Relaxed surfaces of Mg2C3 (Pnnm)

Miller indices refer to the conventional cell with roughly a = 5.3 Å, b = 6.4 Å, c = 3.7 Å. A slab's termination, or an adsorbate's site, needn't be the most stable one. Unless it was free, the lattice is the bulk crystal's, which may come from another functional.

A (011) slab (24 C and 16 Mg atoms), relaxed in r2SCAN:
40
Lattice="5.2645 0 0 0 7.403 0 0 0 25.306" pbc="T T F"
Mg 4.746 0.722 7.436
Mg 3.151 4.424 7.436
C 1.499 1.221 7.602
C 1.133 4.922 7.602
C 2.601 1.852 7.842
C 0.032 5.553 7.842
C 3.738 2.516 8.15
C 4.159 6.218 8.15
Mg 0.555 3.045 8.553
Mg 2.077 6.747 8.553
Mg 3.199 2.516 10.354
Mg 4.698 6.218 10.354
C 1.098 3.014 10.713
C 1.534 6.716 10.713
C 0.004 3.671 11.055
C 2.628 7.373 11.055
C 3.725 0.629 11.396
C 4.172 4.33 11.396
Mg 0.566 1.119 11.737
Mg 2.067 4.82 11.737
Mg 3.198 0.657 13.569
Mg 4.699 4.359 13.569
C 1.093 1.147 13.91
C 1.539 4.848 13.91
C 5.261 1.806 14.25
C 2.636 5.507 14.25
C 4.166 2.463 14.593
C 3.73 6.164 14.593
Mg 2.066 2.961 14.952
Mg 0.567 6.662 14.952
Mg 4.71 2.432 16.753
Mg 3.187 6.133 16.753
C 1.526 2.961 17.156
C 1.106 6.663 17.156
C 2.664 3.625 17.464
C 5.233 7.327 17.464
C 4.131 0.555 17.704
C 3.765 4.256 17.704
Mg 2.114 1.054 17.87
Mg 0.518 4.755 17.87

A (110) slab (18 C and 12 Mg atoms), relaxed in r2SCAN:
30
Lattice="3.7165 0 0 0 8.289 0 0 0 25.6993" pbc="T T F"
Mg 0 0.244 7.354
C 1.858 7.467 7.488
Mg 1.858 5.357 8.183
C 0 2.076 8.452
C 0 3.357 8.692
C 1.858 7.57 8.813
C 0 4.656 9.051
Mg 1.858 1.598 9.538
C 1.858 7.604 10.14
Mg 0 6.417 10.442
Mg 0 3.631 11.153
C 1.858 2.468 11.53
Mg 1.858 0.227 12.135
C 0 5.417 12.474
C 1.858 2.543 12.85
C 0 6.687 12.85
C 0 7.957 13.226
Mg 1.858 4.858 13.564
C 1.858 2.617 14.169
Mg 0 1.454 14.547
Mg 0 6.958 15.257
C 1.858 5.771 15.559
Mg 1.858 3.487 16.162
C 0 0.429 16.649
C 1.858 5.804 16.886
C 0 1.729 17.007
C 0 3.01 17.248
Mg 1.858 8.017 17.517
C 1.858 5.907 18.211
Mg 0 4.841 18.345

A (001) slab (18 C and 12 Mg atoms), relaxed in r2SCAN:
30
Lattice="5.2645 0 0 0 6.4025 0 0 0 23.6113" pbc="T T F"
C 0 0 7.154
C 4.141 0.702 7.211
C 1.123 5.7 7.211
Mg 2.111 1.229 7.322
Mg 3.153 5.173 7.322
Mg 4.705 1.835 8.994
C 1.532 2.47 9.004
C 2.632 3.201 9.004
C 3.733 3.932 9.004
Mg 0.56 4.567 8.994
C 0 0 10.887
C 4.175 0.751 10.888
Mg 2.062 1.337 10.877
Mg 3.202 5.066 10.877
C 1.09 5.651 10.888
Mg 4.694 1.864 12.735
C 1.542 2.45 12.723
C 2.632 3.201 12.724
C 3.722 3.952 12.723
Mg 0.57 4.538 12.735
C 0 0 14.607
C 4.164 0.731 14.608
Mg 2.072 1.366 14.617
Mg 3.192 5.036 14.617
C 1.1 5.672 14.608
Mg 4.744 1.972 16.29
Mg 0.521 4.43 16.29
C 1.509 2.499 16.4
C 3.755 3.903 16.4
C 2.632 3.201 16.457
